Relaxed structures from a DFT study of Sc on Al's site at the intrinsic stacking fault on (111) in AlSb (F-43m)

They can include metastable forms, forms that only their symmetry keeps from distorting, and reference structures, such as a clean host or a free molecule. Many lattices were held, and may come from another functional. Learned potentials proposed many of the starting structures, and made any amorphous part.

A periodic cell with the fault and a point defect at one site (95 Al, 96 Sb and 1 Sc atoms), relaxed in r2SCAN:
192
Lattice="13.1117 -7.5701 0 0 15.1401 0 0 0 28.5801" pbc="T T T"
Sb 6.555 -3.785 2.655
Sb 10.928 -3.787 2.661
Sb 0.001 0 2.659
Sb 4.37 0 2.659
Sb 8.74 0.001 2.655
Sb 2.185 3.784 2.659
Sb 6.554 3.783 2.661
Sb 10.928 3.785 2.655
Sb 0 7.568 2.655
Sb 4.371 7.568 2.655
Sb 8.742 7.571 2.655
Sb 2.185 11.357 2.661
Al 8.74 -5.046 3.544
Al 6.556 -1.262 3.547
Al 10.925 -1.261 3.544
Al 8.743 2.524 3.543
Al 2.185 6.308 3.547
Al 6.558 6.309 3.543
Al 10.926 6.308 3.547
Al 0 10.091 3.543
Al 4.37 10.091 3.544
Al 2.185 -1.26 3.553
Al 0.002 2.522 3.553
Al 4.369 2.522 3.553
Sb 8.737 -5.044 6.218
Sb 2.185 -1.258 6.229
Sb 6.555 -1.261 6.222
Sb 10.921 -1.26 6.218
Sb 0.003 2.521 6.229
Sb 4.367 2.521 6.229
Sb 8.745 2.526 6.217
Sb 2.185 6.307 6.222
Sb 6.56 6.31 6.217
Sb 10.927 6.309 6.222
Sb 0.001 10.088 6.217
Sb 4.37 10.088 6.217
Al 10.921 -6.305 7.105
Al 8.74 -2.523 7.113
Al 13.106 -2.52 7.105
Al 2.185 1.262 7.138
Al 6.561 1.265 7.105
Al 10.926 1.262 7.11
Al 4.376 5.05 7.105
Al 8.742 5.047 7.113
Al 2.185 8.83 7.113
Al 6.556 8.831 7.11
Al 0 12.61 7.105
Al 4.37 12.61 7.105
Sb 10.913 -6.302 9.777
Sb 8.739 -2.523 9.789
Sb 13.099 -2.516 9.777
Sb 2.184 1.262 9.82
Sb 6.568 1.268 9.777
Sb 10.926 1.261 9.784
Sb 8.742 5.047 9.789
Sb 4.382 5.054 9.777
Sb 2.185 8.83 9.789
Sb 6.556 8.832 9.784
Sb -0.001 12.602 9.777
Sb 4.371 12.603 9.777
Al 10.924 -3.783 10.689
Al 4.399 -0.016 10.662
Al 8.745 0 10.687
Al 13.109 0.004 10.687
Al 2.185 3.818 10.663
Al 6.558 3.786 10.689
Al 10.924 3.781 10.687
Al 4.373 7.573 10.687
Al 8.737 7.57 10.687
Al 13.082 7.553 10.663
Al 2.185 11.352 10.689
Al 6.557 11.351 10.687
Sb 4.5 -0.075 13.33
Sb 2.185 3.936 13.33
Sb 12.98 7.495 13.331
Sb 10.93 -3.787 13.378
Sb 8.77 -0.008 13.374
Sb 13.103 0.03 13.375
Sb 6.552 3.783 13.378
Sb 10.905 3.764 13.374
Sb 4.378 7.599 13.374
Sb 8.711 7.562 13.374
Sb 6.577 11.334 13.374
Sb 2.185 11.36 13.378
Sc 2.184 1.263 14.233
Al 8.745 -2.526 14.279
Al 13.092 -2.48 14.28
Al 6.601 1.257 14.28
Al 10.926 1.262 14.289
Al 8.736 5.044 14.279
Al 13.084 5.009 14.28
Al 4.389 5.089 14.28
Al 2.185 8.837 14.279
Al 6.556 8.832 14.289
Al 10.879 8.827 14.28
Al 4.398 12.579 14.28
Sb 4.374 -2.523 16.969
Sb 8.741 -2.523 16.967
Sb 6.558 1.259 16.968
Sb 10.927 1.262 16.974
Sb 4.369 5.05 16.968
Sb 8.741 5.047 16.967
Sb 13.109 5.047 16.968
Sb 0.002 5.05 16.969
Sb 2.186 8.832 16.967
Sb 6.556 8.832 16.974
Sb 10.925 8.829 16.969
Sb 2.185 1.262 17.063
Al 6.558 -3.784 17.866
Al 10.927 -3.784 17.86
Al 4.383 -0.007 17.89
Al 8.742 -0.001 17.866
Al 2.186 3.8 17.89
Al 6.556 3.785 17.86
Al 10.925 3.786 17.866
Al 0.002 7.572 17.866
Al 4.37 7.571 17.866
Al 8.741 7.569 17.866
Al 13.1 7.563 17.89
Al 2.186 11.355 17.86
Sb 6.559 -3.785 20.541
Sb 10.928 -3.786 20.536
Sb 8.743 -0.002 20.541
Sb 6.555 3.785 20.536
Sb 10.924 3.785 20.541
Sb 0.001 7.572 20.541
Sb 4.37 7.572 20.542
Sb 8.74 7.568 20.541
Sb 2.186 11.356 20.536
Sb 4.382 -0.006 20.56
Sb 2.186 3.798 20.56
Sb 13.1 7.564 20.56
Al 8.743 -5.048 21.43
Al 2.186 -1.262 21.433
Al 6.565 -1.267 21.445
Al 10.929 -1.262 21.43
Al 0 2.524 21.433
Al 4.372 2.524 21.433
Al 8.74 2.522 21.43
Al 2.186 6.319 21.445
Al 6.554 6.308 21.43
Al 10.918 6.303 21.444
Al 0 10.096 21.43
Al 4.371 10.096 21.43
Sb 8.743 -5.047 24.106
Sb 2.186 -1.262 24.109
Sb 6.561 -1.264 24.117
Sb 10.928 -1.263 24.106
Sb 0 2.524 24.109
Sb 4.372 2.524 24.109
Sb 8.74 2.523 24.106
Sb 2.186 6.313 24.117
Sb 6.555 6.308 24.106
Sb 10.922 6.306 24.117
Sb 0.001 10.095 24.106
Sb 4.371 10.095 24.106
Al 10.927 -6.308 24.999
Al 4.371 -2.523 24.999
Al 8.746 -2.526 25.002
Al 2.186 1.262 24.998
Al 6.557 1.262 24.999
Al 10.927 1.262 24.995
Al 0.001 5.047 24.999
Al 4.371 5.047 24.999
Al 8.737 5.044 25.002
Al 2.186 8.837 25.002
Al 6.556 8.832 24.995
Al 0 12.617 24.999
Sb 10.927 -6.308 27.674
Sb 4.37 -2.523 27.674
Sb 8.744 -2.525 27.676
Sb 2.185 1.261 27.673
Sb 6.555 1.262 27.674
Sb 10.927 1.261 27.67
Sb 0 5.046 27.674
Sb 4.371 5.046 27.674
Sb 8.739 5.045 27.676
Sb 2.186 8.834 27.676
Sb 6.556 8.831 27.67
Sb 0.001 12.617 27.674
Al 6.556 -3.785 28.561
Al 10.929 -3.786 28.567
Al 0.001 0 28.564
Al 4.371 0 28.564
Al 8.742 0 28.56
Al 2.186 3.784 28.564
Al 6.554 3.784 28.566
Al 10.927 3.785 28.56
Al 0 7.57 28.561
Al 4.371 7.57 28.56
Al 8.741 7.57 28.56
Al 2.186 11.357 28.566

A periodic cell with the fault and a point defect at one site (95 Al, 96 Sb and 1 Sc atoms), relaxed in r2SCAN:
192
Lattice="13.1117 -7.5701 0 0 15.1401 0 0 0 28.5801" pbc="T T T"
Sb 6.547 -3.78 2.646
Sb 6.565 3.79 2.646
Sb 0 7.559 2.646
Sb 10.927 -3.786 2.653
Sb 0 0 2.658
Sb 4.37 0 2.653
Sb 8.741 0 2.658
Sb 2.185 3.784 2.653
Sb 10.927 3.785 2.653
Sb 4.371 7.57 2.658
Sb 8.742 7.57 2.653
Sb 2.185 11.355 2.653
Al 8.732 -5.041 3.526
Al 2.186 -1.262 3.548
Al 6.554 -1.26 3.546
Al 10.926 -1.265 3.546
Al 0 2.524 3.548
Al 4.381 2.529 3.526
Al 8.744 2.524 3.546
Al 2.186 6.305 3.546
Al 6.558 6.31 3.546
Al 10.926 6.308 3.548
Al 0 10.082 3.526
Al 4.368 10.094 3.546
Sb 8.722 -5.036 6.195
Sb 2.185 -1.262 6.224
Sb 6.553 -1.26 6.222
Sb 10.926 -1.266 6.222
Sb 0 2.523 6.224
Sb 4.389 2.534 6.195
Sb 8.744 2.525 6.222
Sb 2.185 6.304 6.222
Sb 6.559 6.31 6.222
Sb 10.926 6.308 6.224
Sb 0 10.071 6.195
Sb 4.367 10.095 6.222
Al 10.901 -6.294 7.083
Al 4.37 -2.523 7.118
Al 8.738 -2.521 7.111
Al 2.211 1.276 7.083
Al 6.56 1.264 7.112
Al 10.926 1.257 7.112
Al 0 5.046 7.118
Al 4.374 5.049 7.112
Al 8.742 5.047 7.118
Al 2.186 8.827 7.112
Al 6.552 8.834 7.112
Al 0 12.587 7.083
Sb 10.816 -6.245 9.745
Sb 2.296 1.325 9.744
Sb 0 12.488 9.745
Sb 4.366 -2.521 9.795
Sb 8.721 -2.506 9.788
Sb 10.922 1.235 9.788
Sb 6.58 1.27 9.788
Sb 0 5.042 9.795
Sb 8.745 5.049 9.795
Sb 4.39 5.063 9.788
Sb 2.19 8.805 9.788
Sb 6.531 8.841 9.788
Al 6.55 -3.782 10.694
Al 10.901 -3.755 10.69
Sc 0 -0.001 10.701
Al 4.41 0.007 10.69
Al 8.741 0 10.695
Al 10.913 3.747 10.69
Al 2.211 3.815 10.69
Al 6.561 3.788 10.694
Al 0 7.563 10.694
Al 4.371 7.57 10.695
Al 8.702 7.577 10.69
Al 2.199 11.317 10.69
Sb 6.556 -3.785 13.381
Sb 10.924 -3.786 13.38
Sb 4.371 0.002 13.38
Sb 8.741 0 13.381
Sb 2.188 3.784 13.38
Sb 6.555 3.785 13.382
Sb 10.928 3.783 13.38
Sb 0 7.57 13.382
Sb 4.37 7.57 13.381
Sb 8.74 7.572 13.38
Sb 2.183 11.353 13.38
Sb -0.001 0 13.515
Al 10.907 -6.298 14.32
Al 4.37 -2.524 14.28
Al 8.741 -2.523 14.283
Al 2.204 1.272 14.319
Al 6.556 1.261 14.283
Al 10.925 1.261 14.283
Al 0 5.046 14.281
Al 4.37 5.047 14.283
Al 8.741 5.046 14.28
Al 2.186 8.831 14.283
Al 6.555 8.831 14.283
Al 0 12.594 14.319
Sb 10.914 -6.301 16.999
Sb 4.369 -2.522 16.969
Sb 8.74 -2.522 16.97
Sb 2.199 1.269 16.999
Sb 6.559 1.263 16.97
Sb 10.927 1.259 16.97
Sb 0.001 5.044 16.969
Sb 4.373 5.048 16.97
Sb 8.744 5.048 16.969
Sb 2.186 8.829 16.97
Sb 6.554 8.833 16.97
Sb 0.001 12.602 16.999
Al 6.555 -3.784 17.863
Al 10.924 -3.776 17.875
Al 0.001 0 17.861
Al 4.38 -0.002 17.875
Al 8.742 0 17.864
Al 2.189 3.794 17.875
Al 6.558 3.786 17.863
Al 10.921 3.778 17.875
Al 0.001 7.568 17.863
Al 4.371 7.57 17.864
Al 8.733 7.568 17.875
Al 2.192 11.348 17.875
Sb 6.557 -3.785 20.539
Sb 10.927 -3.781 20.547
Sb 0.001 0 20.537
Sb 4.375 -0.002 20.547
Sb 8.742 0 20.539
Sb 2.186 3.789 20.547
Sb 6.556 3.785 20.539
Sb 10.924 3.783 20.547
Sb 0.001 7.57 20.539
Sb 4.371 7.57 20.539
Sb 8.738 7.568 20.547
Sb 2.19 11.353 20.547
Al 8.741 -5.046 21.431
Al 2.185 -1.261 21.43
Al 6.56 -1.263 21.433
Al 10.927 -1.258 21.433
Al 0.001 2.523 21.43
Al 4.372 2.524 21.431
Al 8.739 2.522 21.433
Al 2.186 6.312 21.433
Al 6.553 6.307 21.433
Al 10.928 6.309 21.43
Al 0.001 10.093 21.431
Al 4.375 10.092 21.433
Sb 8.742 -5.046 24.106
Sb 2.185 -1.261 24.104
Sb 6.558 -1.262 24.107
Sb 10.927 -1.26 24.107
Sb 0.001 2.522 24.104
Sb 4.372 2.524 24.106
Sb 8.741 2.522 24.107
Sb 2.186 6.31 24.107
Sb 6.555 6.308 24.107
Sb 10.928 6.309 24.104
Sb 0.001 10.093 24.107
Sb 4.373 10.092 24.107
Al 10.927 -6.308 24.996
Al 4.371 -2.523 24.991
Al 8.743 -2.523 24.997
Al 2.186 1.262 24.996
Al 6.556 1.261 24.997
Al 10.927 1.263 24.997
Al 0.001 5.046 24.991
Al 4.37 5.047 24.997
Al 8.743 5.047 24.991
Al 2.187 8.833 24.997
Al 6.557 8.831 24.997
Al 0.001 12.617 24.996
Sb 10.928 -6.309 27.67
Sb 4.368 -2.522 27.665
Sb 8.742 -2.523 27.671
Sb 2.185 1.261 27.67
Sb 6.557 1.261 27.671
Sb 10.927 1.262 27.671
Sb 0.001 5.044 27.665
Sb 4.371 5.047 27.671
Sb 8.744 5.048 27.664
Sb 2.186 8.832 27.672
Sb 6.556 8.831 27.671
Sb 0.001 12.617 27.67
Al 6.553 -3.783 28.553
Al 10.928 -3.785 28.558
Al 0.001 0 28.563
Al 4.371 -0.001 28.558
Al 8.742 0 28.562
Al 2.185 3.785 28.558
Al 6.561 3.787 28.553
Al 10.927 3.786 28.559
Al 0.001 7.565 28.553
Al 4.371 7.57 28.562
Al 8.742 7.569 28.559
Al 2.186 11.356 28.559

A periodic cell with the fault and a point defect at one site (95 Al, 96 Sb and 1 Sc atoms), relaxed in r2SCAN:
192
Lattice="13.1117 -7.5701 0 0 15.1401 0 0 0 28.5801" pbc="T T T"
Sb 6.561 -3.787 2.664
Sb 10.929 -3.786 2.662
Sb 0.002 0 2.66
Sb 4.372 0 2.662
Sb 8.743 0 2.657
Sb 2.187 3.784 2.662
Sb 6.555 3.783 2.664
Sb 10.929 3.786 2.662
Sb 0.002 7.573 2.664
Sb 4.373 7.57 2.657
Sb 8.744 7.57 2.662
Sb 2.187 11.356 2.662
Al 6.558 -1.261 3.548
Al 10.928 -1.261 3.548
Al 8.743 2.523 3.548
Al 2.188 6.309 3.548
Al 6.557 6.309 3.548
Al 4.373 10.093 3.548
Al 8.745 -5.048 3.555
Al 2.187 -1.261 3.552
Al 0.002 2.523 3.552
Al 4.371 2.522 3.555
Al 10.929 6.309 3.552
Al 0.002 10.096 3.555
Sb 8.745 -5.048 6.23
Sb 2.186 -1.261 6.227
Sb 6.558 -1.261 6.222
Sb 10.927 -1.262 6.222
Sb 0.002 2.522 6.228
Sb 4.37 2.522 6.23
Sb 8.743 2.522 6.222
Sb 2.188 6.308 6.222
Sb 6.557 6.309 6.222
Sb 10.929 6.309 6.228
Sb 0.002 10.096 6.23
Sb 4.371 10.092 6.222
Al 10.93 -6.31 7.122
Al 4.373 -2.524 7.11
Al 8.742 -2.523 7.113
Al 2.185 1.26 7.122
Al 6.559 1.262 7.113
Al 10.928 1.26 7.113
Al 0.002 5.048 7.11
Al 4.373 5.047 7.113
Al 8.742 5.046 7.11
Al 2.187 8.83 7.113
Al 6.557 8.832 7.113
Al 0.002 12.619 7.122
Sb 10.929 -6.31 9.798
Sb 4.374 -2.525 9.783
Sb 8.739 -2.522 9.786
Sb 2.183 1.26 9.798
Sb 6.559 1.263 9.786
Sb 10.927 1.258 9.786
Sb 0.001 5.05 9.783
Sb 4.373 5.048 9.786
Sb 8.739 5.045 9.783
Sb 2.186 8.828 9.786
Sb 6.554 8.833 9.786
Sb 0.001 12.619 9.798
Al 6.557 -3.786 10.687
Al 10.927 -3.779 10.678
Al 0 0 10.71
Al 4.376 -0.003 10.678
Al 8.742 0 10.685
Al 2.186 3.79 10.678
Al 6.556 3.784 10.687
Al 10.922 3.782 10.678
Al 0.001 7.571 10.687
Al 4.371 7.57 10.685
Al 8.737 7.567 10.678
Al 2.191 11.352 10.678
Sb 13.11 -7.571 13.404
Sb 6.557 -3.786 13.375
Sb 10.925 -3.771 13.362
Sb 4.382 -0.008 13.362
Sb 8.741 0 13.371
Sb 2.185 3.799 13.362
Sb 6.553 3.783 13.375
Sb 10.913 3.777 13.362
Sb 0 7.572 13.375
Sb 4.37 7.57 13.371
Sb 8.727 7.562 13.362
Sb 2.197 11.347 13.362
Al 10.896 -6.292 14.249
Al 2.213 1.277 14.249
Al -0.001 12.583 14.249
Al 4.372 -2.526 14.276
Al 8.739 -2.52 14.276
Al 6.559 1.26 14.276
Al 10.923 1.258 14.276
Al -0.001 5.049 14.276
Al 4.371 5.05 14.276
Al 8.737 5.044 14.276
Al 2.187 8.828 14.276
Al 6.551 8.831 14.276
Sb 10.79 -6.23 16.916
Sb 2.318 1.338 16.917
Sb -0.001 12.461 16.916
Sb 4.366 -2.522 16.963
Sb 8.719 -2.502 16.963
Sb 10.918 1.232 16.963
Sb 6.583 1.27 16.963
Sb -0.001 5.042 16.963
Sb 8.743 5.048 16.963
Sb 4.391 5.067 16.963
Sb 2.192 8.802 16.963
Sb 6.526 8.84 16.963
Sc 13.108 7.57 17.796
Al 6.55 -3.782 17.861
Al 10.899 -3.746 17.862
Al 4.416 0.003 17.862
Al 8.74 0 17.871
Al 10.905 3.743 17.862
Al 2.21 3.823 17.862
Al 6.56 3.788 17.862
Al -0.001 7.564 17.862
Al 4.369 7.569 17.871
Al 8.693 7.573 17.862
Al 2.205 11.313 17.862
Sb 6.553 -3.784 20.537
Sb 10.925 -3.785 20.539
Sb 4.37 -0.001 20.539
Sb 8.741 0 20.545
Sb 2.185 3.786 20.539
Sb 6.557 3.786 20.538
Sb 10.925 3.784 20.539
Sb 0 7.568 20.538
Sb 4.37 7.57 20.545
Sb 8.739 7.57 20.539
Sb 2.185 11.354 20.539
Sb -0.001 0 20.628
Al 8.739 -5.046 21.429
Al 6.555 -1.262 21.434
Al 10.927 -1.262 21.434
Al 4.372 2.524 21.429
Al 8.741 2.524 21.434
Al 2.185 6.308 21.434
Al 6.556 6.308 21.434
Al -0.001 10.091 21.429
Al 4.37 10.094 21.434
Al 2.195 -1.268 21.456
Al -0.001 2.535 21.456
Al 10.916 6.302 21.456
Sb 8.741 -5.047 24.105
Sb 2.197 -1.268 24.127
Sb 6.557 -1.263 24.11
Sb 10.928 -1.26 24.11
Sb 0 2.536 24.127
Sb 4.371 2.523 24.105
Sb 8.739 2.523 24.11
Sb 2.185 6.31 24.11
Sb 6.555 6.307 24.11
Sb 10.915 6.302 24.127
Sb 0 10.093 24.105
Sb 4.373 10.093 24.11
Al 10.926 -6.308 25
Al 4.38 -2.528 25.012
Al 8.743 -2.524 24.999
Al 2.187 1.262 25
Al 6.555 1.26 24.999
Al 10.926 1.264 24.999
Al 4.369 5.046 24.999
Al 8.733 5.042 25.012
Al 0 5.057 25.012
Al 2.186 8.834 24.999
Al 6.558 8.831 24.999
Al 0 12.616 25
Sb 10.927 -6.308 27.676
Sb 4.376 -2.526 27.685
Sb 8.744 -2.524 27.674
Sb 2.187 1.262 27.675
Sb 6.556 1.261 27.674
Sb 10.928 1.263 27.674
Sb 4.371 5.046 27.674
Sb 8.738 5.044 27.685
Sb 0.001 5.051 27.685
Sb 2.187 8.833 27.674
Sb 6.558 8.831 27.674
Sb 0.001 12.616 27.676
Al 6.562 -3.787 28.57
Al 10.928 -3.785 28.567
Al 0.001 0 28.565
Al 4.372 0 28.567
Al 8.743 0 28.562
Al 2.187 3.785 28.567
Al 6.553 3.783 28.57
Al 10.928 3.785 28.567
Al 0.001 7.575 28.57
Al 4.372 7.57 28.562
Al 8.743 7.57 28.567
Al 2.187 11.355 28.567

A periodic cell with the fault and a point defect at one site (95 Al, 96 Sb and 1 Sc atoms), relaxed in r2SCAN:
192
Lattice="13.1117 -7.5701 0 0 15.1401 0 0 0 28.5801" pbc="T T T"
Al 4.39 -0.011 0.024
Al 2.185 3.807 0.024
Al 13.093 7.559 0.024
Sb 6.558 -3.785 2.664
Sb 10.927 -3.785 2.66
Sb 4.386 -0.009 2.692
Sb 8.743 -0.002 2.664
Sb 2.186 3.803 2.692
Sb 6.556 3.785 2.661
Sb 10.925 3.784 2.664
Sb 0.001 7.572 2.664
Sb 4.37 7.572 2.664
Sb 8.74 7.568 2.663
Sb 13.097 7.561 2.692
Sb 2.186 11.355 2.661
Al 8.743 -5.048 3.553
Al 13.11 -5.046 3.558
Al 6.569 -1.269 3.572
Al 10.929 -1.262 3.553
Al 4.373 2.524 3.558
Al 8.74 2.522 3.553
Al 2.186 6.323 3.572
Al 6.554 6.308 3.553
Al 10.914 6.301 3.572
Al 0 10.095 3.553
Al 4.372 10.095 3.553
Al 2.186 13.876 3.558
Sb 8.743 -5.047 6.229
Sb 2.186 -1.263 6.233
Sb 6.562 -1.265 6.243
Sb 10.928 -1.262 6.229
Sb 0 2.524 6.233
Sb 4.372 2.524 6.233
Sb 8.741 2.523 6.228
Sb 2.186 6.315 6.243
Sb 6.556 6.308 6.228
Sb 10.921 6.305 6.243
Sb 0.001 10.094 6.229
Sb 4.371 10.094 6.229
Al 10.926 -6.308 7.122
Al 4.372 -2.524 7.122
Al 8.747 -2.526 7.126
Al 2.186 1.262 7.12
Al 6.558 1.262 7.122
Al 10.927 1.262 7.117
Al 0 5.047 7.122
Al 4.372 5.047 7.122
Al 8.737 5.044 7.126
Al 2.186 8.838 7.126
Al 6.557 8.832 7.117
Al 0.001 12.616 7.122
Sb 10.928 -6.308 9.796
Sb 4.371 -2.523 9.796
Sb 8.744 -2.525 9.798
Sb 2.186 1.262 9.794
Sb 6.557 1.263 9.796
Sb 10.927 1.262 9.791
Sb 0 5.046 9.796
Sb 4.372 5.046 9.796
Sb 8.74 5.046 9.798
Sb 2.186 8.834 9.798
Sb 6.557 8.832 9.791
Sb 0.002 12.617 9.796
Al 6.557 -3.786 10.689
Al 10.929 -3.786 10.695
Al 0.001 0 10.691
Al 4.372 0 10.691
Al 8.743 0.001 10.689
Al 2.186 3.785 10.691
Al 6.556 3.785 10.695
Al 10.928 3.784 10.689
Al 0 7.57 10.689
Al 4.373 7.57 10.689
Al 8.742 7.571 10.689
Al 2.186 11.357 10.695
Sb 10.926 -3.785 13.38
Sb 0.001 0.001 13.377
Sb 4.37 0.001 13.377
Sb 8.742 0.002 13.374
Sb 13.11 -0.001 13.374
Sb 2.186 3.784 13.377
Sb 6.557 3.785 13.38
Sb 10.929 3.784 13.374
Sb 4.373 7.569 13.374
Sb 8.741 7.573 13.374
Sb 2.186 11.354 13.38
Sb 6.555 11.354 13.374
Al 10.927 -6.309 14.275
Al 4.372 -2.523 14.275
Al 8.738 -2.521 14.269
Al 2.186 1.262 14.279
Al 6.556 1.261 14.275
Al 10.927 1.262 14.277
Al 0.001 5.047 14.275
Al 4.37 5.047 14.275
Al 8.745 5.049 14.269
Al 2.186 8.827 14.269
Al 6.556 8.832 14.277
Al 0 12.617 14.275
Sb 10.927 -6.308 16.96
Sb 4.371 -2.523 16.96
Sb 8.732 -2.518 16.953
Sb 2.186 1.262 16.965
Sb 6.556 1.262 16.96
Sb 10.927 1.262 16.964
Sb 0.001 5.046 16.96
Sb 4.371 5.046 16.96
Sb 8.751 5.052 16.953
Sb 2.186 8.821 16.953
Sb 6.557 8.832 16.964
Sb 0.001 12.617 16.96
Al 10.917 -3.779 17.836
Al 6.567 3.791 17.836
Al 2.186 11.344 17.836
Al 6.554 -3.784 17.856
Al 0 0 17.858
Al 4.372 0 17.857
Al 8.74 0.002 17.856
Al 2.186 3.786 17.857
Al 10.93 3.786 17.856
Al 0 7.568 17.856
Al 4.372 7.568 17.856
Al 8.744 7.572 17.856
Sb 6.553 -3.784 20.531
Sb 10.907 -3.774 20.504
Sb -0.001 -0.001 20.532
Sb 4.371 0 20.532
Sb 8.739 0.002 20.531
Sb 2.185 3.785 20.532
Sb 6.575 3.796 20.505
Sb 10.929 3.786 20.531
Sb 0 7.567 20.531
Sb 4.371 7.567 20.531
Sb 8.743 7.572 20.531
Sb 2.185 11.332 20.504
Al 8.738 -5.045 21.422
Al 13.087 -5.032 21.39
Al 6.556 -1.261 21.425
Al 10.924 -1.259 21.422
Al 4.396 2.537 21.389
Al 8.745 2.525 21.422
Al 2.186 6.308 21.425
Al 6.559 6.31 21.422
Al 10.926 6.308 21.425
Al 0 10.09 21.422
Al 4.371 10.09 21.422
Al 2.185 13.849 21.389
Sb 13 -4.982 24.052
Sb 6.552 -1.26 24.103
Sb 10.907 -1.245 24.099
Sb 8.765 2.531 24.1
Sb 13.107 2.498 24.1
Sb 4.482 2.587 24.052
Sb 2.185 6.304 24.103
Sb 6.575 6.325 24.1
Sb 10.929 6.31 24.102
Sb 4.376 10.068 24.099
Sb 8.717 10.102 24.1
Sb 2.185 13.748 24.052
Al 8.736 -2.52 24.997
Al 13.088 -2.493 24.993
Sc 2.184 1.261 25
Al 6.594 1.266 24.993
Al 10.926 1.262 25.001
Al 8.746 5.049 24.997
Al 13.096 5.011 24.993
Al 4.394 5.077 24.993
Al 2.186 8.825 24.997
Al 6.556 8.831 25.001
Al 10.888 8.836 24.993
Al 4.385 12.581 24.993
Sb 10.927 -6.308 27.673
Sb 4.37 -2.524 27.673
Sb 8.74 -2.523 27.673
Sb 6.556 1.261 27.673
Sb 10.927 1.261 27.677
Sb 0 5.046 27.673
Sb 4.371 5.046 27.673
Sb 8.742 5.047 27.673
Sb 2.186 8.83 27.673
Sb 6.556 8.832 27.677
Sb 0 12.616 27.673
Sb 2.185 1.261 27.819
Al 6.555 -3.784 28.567
Al 10.925 -3.785 28.565
Al 8.741 0.001 28.567
Al 6.557 3.785 28.565
Al 10.927 3.785 28.567
Al 0.001 7.569 28.567
Al 4.371 7.569 28.567
Al 8.742 7.57 28.567
Al 2.185 11.354 28.565
